Relaxed surfaces of Hf5ZrOs4 (P4/mmm)

Miller indices refer to the conventional cell with roughly a = 3.3 Å, c = 17.3 Å. A slab's termination, or an adsorbate's site, needn't be the most stable one. Unless it was free, the lattice is the bulk crystal's, which may come from another functional.

A (100) slab (15 Hf, 12 Os and 3 Zr atoms), relaxed in r2SCAN with the first 15 atoms held:
30
Lattice="3.2445 0 0 0 17.2201 0 0 0 23.1112" pbc="T T F"
Zr 1.622 8.61 6.223
Os 1.622 1.634 6.484
Os 1.622 4.997 6.497
Os 1.622 12.223 6.497
Os 1.622 15.586 6.484
Hf 0 0 7.804
Hf 0 3.256 7.789
Hf 0 6.487 7.833
Hf 0 10.733 7.833
Hf 0 13.964 7.789
Os 1.622 1.625 9.494
Os 1.622 4.88 9.494
Zr 1.622 8.61 9.494
Os 1.622 12.34 9.494
Os 1.622 15.595 9.494
Hf 0 0 11.021
Hf 0 3.24 11.02
Hf 0 13.98 11.02
Hf 0 6.463 11.074
Hf 0 10.757 11.074
Zr 1.622 8.61 12.723
Os 1.622 1.623 12.771
Os 1.622 4.876 12.788
Os 1.622 12.344 12.788
Os 1.622 15.597 12.771
Hf 0 0 14.242
Hf 0 3.255 14.235
Hf 0 6.502 14.244
Hf 0 10.718 14.244
Hf 0 13.965 14.235

A (100) slab (15 Hf, 12 Os and 3 Zr atoms), relaxed in r2SCAN with the first 15 atoms held:
30
Lattice="3.2445 0 0 0 17.2201 0 0 0 23.1112" pbc="T T F"
Hf 0 0 6.289
Hf 0 3.27 6.304
Hf 0 6.516 6.318
Hf 0 10.704 6.318
Hf 0 13.95 6.304
Os 1.622 1.627 7.768
Os 1.622 4.89 7.773
Zr 1.622 8.61 7.848
Os 1.622 12.33 7.773
Os 1.622 15.593 7.768
Hf 0 0 9.494
Hf 0 3.247 9.494
Hf 0 6.485 9.494
Hf 0 10.735 9.494
Hf 0 13.973 9.494
Os 1.622 1.633 11.003
Os 1.622 4.905 11.014
Os 1.622 12.315 11.014
Os 1.622 15.587 11.003
Zr 1.622 8.61 11.15
Hf 0 0 12.743
Hf 0 3.255 12.754
Hf 0 6.482 12.758
Hf 0 10.738 12.758
Hf 0 13.966 12.754
Os 1.622 1.633 14.043
Os 1.622 4.959 14.05
Os 1.622 12.261 14.05
Os 1.622 15.587 14.043
Zr 1.622 8.61 14.356

A (100) slab with H added as an adsorbate (1 H, 30 Hf, 24 Os and 6 Zr atoms), relaxed in r2SCAN with the first 30 atoms held:
61
Lattice="6.489 0 0 0 17.2201 0 0 0 23.1112" pbc="T T F"
Zr 1.622 8.61 6.223
Zr 4.867 8.61 6.223
Os 1.622 1.634 6.484
Os 4.867 1.634 6.484
Os 1.622 4.997 6.497
Os 4.867 4.997 6.497
Os 1.622 12.223 6.497
Os 4.867 12.223 6.497
Os 1.622 15.586 6.484
Os 4.867 15.586 6.484
Hf 0 0 7.804
Hf 3.244 0 7.804
Hf 0 3.256 7.789
Hf 3.244 3.256 7.789
Hf 0 6.487 7.833
Hf 3.244 6.487 7.833
Hf 0 10.733 7.833
Hf 3.244 10.733 7.833
Hf 0 13.964 7.789
Hf 3.244 13.964 7.789
Os 1.622 1.625 9.494
Os 4.867 1.625 9.494
Os 1.622 4.88 9.494
Os 4.867 4.88 9.494
Zr 1.622 8.61 9.494
Zr 4.867 8.61 9.494
Os 1.622 12.34 9.494
Os 4.867 12.34 9.494
Os 1.622 15.595 9.494
Os 4.867 15.595 9.494
Hf 0.001 0 11.015
Hf 3.244 0 11.015
Hf 3.245 3.239 11.011
Hf 6.488 3.239 11.011
Hf 0 13.983 11.012
Hf 3.245 13.983 11.012
Hf 0.006 6.475 11.074
Hf 3.238 6.475 11.074
Hf 0.001 10.753 11.081
Hf 3.243 10.753 11.081
Os 1.622 1.618 12.765
Os 4.867 1.617 12.766
Os 1.622 4.864 12.781
Os 4.867 4.865 12.777
Zr 1.622 8.608 12.798
Zr 4.867 8.622 12.758
Os 1.622 12.36 12.775
Os 4.867 12.358 12.768
Os 1.622 15.604 12.768
Os 4.867 15.605 12.772
Hf 3.246 0.004 14.238
Hf 6.487 0.004 14.238
Hf 0 3.248 14.23
Hf 3.245 3.248 14.23
Hf 3.248 6.453 14.241
Hf 6.485 6.453 14.241
Hf 3.248 13.97 14.23
Hf 6.485 13.97 14.23
Hf 3.252 10.777 14.269
Hf 6.482 10.777 14.269
H 1.622 9.603 14.698

A (100) slab with H added as an adsorbate (1 H, 30 Hf, 24 Os and 6 Zr atoms), relaxed in r2SCAN with the first 30 atoms held:
61
Lattice="6.489 0 0 0 17.2201 0 0 0 23.1112" pbc="T T F"
Zr 1.622 8.61 6.223
Zr 4.867 8.61 6.223
Os 1.622 1.634 6.484
Os 4.867 1.634 6.484
Os 1.622 4.997 6.497
Os 4.867 4.997 6.497
Os 1.622 12.223 6.497
Os 4.867 12.223 6.497
Os 1.622 15.586 6.484
Os 4.867 15.586 6.484
Hf 0 0 7.804
Hf 3.244 0 7.804
Hf 0 3.256 7.789
Hf 3.244 3.256 7.789
Hf 0 6.487 7.833
Hf 3.244 6.487 7.833
Hf 0 10.733 7.833
Hf 3.244 10.733 7.833
Hf 0 13.964 7.789
Hf 3.244 13.964 7.789
Os 1.622 1.625 9.494
Os 4.867 1.625 9.494
Os 1.622 4.88 9.494
Os 4.867 4.88 9.494
Zr 1.622 8.61 9.494
Zr 4.867 8.61 9.494
Os 1.622 12.34 9.494
Os 4.867 12.34 9.494
Os 1.622 15.595 9.494
Os 4.867 15.595 9.494
Hf 0 0 11.014
Hf 3.244 0 11.013
Hf 0 3.237 11.013
Hf 3.244 3.24 11.013
Hf 0 13.983 11.013
Hf 3.244 13.98 11.013
Hf 0 6.464 11.066
Hf 3.244 6.475 11.083
Hf 3.244 10.745 11.083
Hf 0 10.756 11.066
Os 1.622 1.615 12.766
Os 4.867 1.615 12.766
Os 1.623 4.859 12.784
Os 4.866 4.859 12.784
Zr 1.612 8.61 12.778
Zr 4.877 8.61 12.778
Os 1.623 12.361 12.784
Os 4.866 12.361 12.784
Os 1.622 15.606 12.766
Os 4.867 15.606 12.766
Hf 0 0 14.24
Hf 3.244 0 14.239
Hf 0 3.243 14.232
Hf 3.244 3.244 14.228
Hf 0 6.46 14.23
Hf 3.244 6.468 14.247
H 0 8.61 14.158
Hf 0 10.76 14.23
Hf 3.244 10.752 14.247
Hf 0 13.977 14.232
Hf 3.244 13.976 14.228

A (100) slab with H added as an adsorbate (1 H, 30 Hf, 24 Os and 6 Zr atoms), relaxed in r2SCAN with the first 30 atoms held:
61
Lattice="6.489 0 0 0 17.2201 0 0 0 23.1112" pbc="T T F"
Zr 1.622 8.61 6.223
Zr 4.867 8.61 6.223
Os 1.622 1.634 6.484
Os 4.867 1.634 6.484
Os 1.622 4.997 6.497
Os 4.867 4.997 6.497
Os 1.622 12.223 6.497
Os 4.867 12.223 6.497
Os 1.622 15.586 6.484
Os 4.867 15.586 6.484
Hf 0 0 7.804
Hf 3.244 0 7.804
Hf 0 3.256 7.789
Hf 3.244 3.256 7.789
Hf 0 6.487 7.833
Hf 3.244 6.487 7.833
Hf 0 10.733 7.833
Hf 3.244 10.733 7.833
Hf 0 13.964 7.789
Hf 3.244 13.964 7.789
Os 1.622 1.625 9.494
Os 4.867 1.625 9.494
Os 1.622 4.88 9.494
Os 4.867 4.88 9.494
Zr 1.622 8.61 9.494
Zr 4.867 8.61 9.494
Os 1.622 12.34 9.494
Os 4.867 12.34 9.494
Os 1.622 15.595 9.494
Os 4.867 15.595 9.494
Hf 3.246 3.239 11.011
Hf 6.488 3.239 11.011
Hf 0 13.98 11.013
Hf 3.244 13.98 11.013
Hf 0 17.218 11.015
Hf 3.244 17.218 11.015
Hf 3.25 6.464 11.091
Hf 6.482 6.464 11.091
Hf 3.246 10.756 11.068
Hf 6.486 10.756 11.068
Zr 1.62 8.665 12.648
Zr 4.865 8.603 12.747
Os 1.621 1.618 12.765
Os 4.866 1.613 12.771
Os 1.621 4.863 12.776
Os 4.865 4.878 12.791
Os 1.621 12.344 12.782
Os 4.866 12.348 12.787
Os 1.621 15.591 12.767
Os 4.866 15.595 12.768
Hf 3.253 3.248 14.221
Hf 6.478 3.248 14.221
Hf 3.248 10.728 14.231
Hf 6.484 10.727 14.23
Hf 0.001 13.965 14.235
Hf 3.241 13.965 14.235
Hf 3.247 17.208 14.239
Hf 6.484 17.207 14.239
Hf 0.053 6.484 14.306
Hf 3.188 6.485 14.304
H 1.621 6.772 15.528

A (100) slab with H added as an adsorbate (1 H, 30 Hf, 24 Os and 6 Zr atoms), relaxed in r2SCAN with the first 30 atoms held:
61
Lattice="6.489 0 0 0 17.2201 0 0 0 23.1112" pbc="T T F"
Hf 0 0 6.289
Hf 3.244 0 6.289
Hf 0 3.27 6.304
Hf 3.244 3.27 6.304
Hf 0 6.516 6.318
Hf 3.244 6.516 6.318
Hf 0 10.704 6.318
Hf 3.244 10.704 6.318
Hf 0 13.95 6.304
Hf 3.244 13.95 6.304
Os 1.622 1.627 7.768
Os 4.867 1.627 7.768
Os 1.622 4.89 7.773
Os 4.867 4.89 7.773
Zr 1.622 8.61 7.848
Zr 4.867 8.61 7.848
Os 1.622 12.33 7.773
Os 4.867 12.33 7.773
Os 1.622 15.593 7.768
Os 4.867 15.593 7.768
Hf 0 0 9.494
Hf 3.244 0 9.494
Hf 0 3.247 9.494
Hf 3.244 3.247 9.494
Hf 0 6.485 9.494
Hf 3.244 6.485 9.494
Hf 0 10.735 9.494
Hf 3.244 10.735 9.494
Hf 0 13.973 9.494
Hf 3.244 13.973 9.494
Os 1.622 1.665 11.026
Os 4.867 1.665 11.028
Os 1.622 4.911 11.045
Os 4.867 4.906 11.025
Zr 1.622 8.629 10.978
Zr 4.867 8.623 11.015
Os 1.622 12.269 11.038
Os 4.867 12.271 11.036
Os 1.622 15.58 11.003
Os 4.867 15.579 11.003
Hf 3.249 6.58 12.609
Hf 6.484 6.58 12.609
Hf 0 0.01 12.745
Hf 3.244 0.01 12.745
Hf 0.007 3.325 12.832
Hf 3.237 3.325 12.832
Hf 3.246 10.612 12.808
Hf 6.487 10.612 12.808
Hf 3.245 13.914 12.751
Hf 6.488 13.914 12.751
Os 1.622 1.671 14.032
Os 4.867 1.68 14.028
Os 1.622 12.143 14.032
Os 4.867 12.15 14.035
Os 1.622 15.543 14
Os 4.867 15.554 14.002
Os 4.867 5.282 14.088
Os 1.622 5.525 14.258
Zr 4.867 8.193 14.505
Zr 1.622 8.128 14.716
H 1.622 6.254 15.811
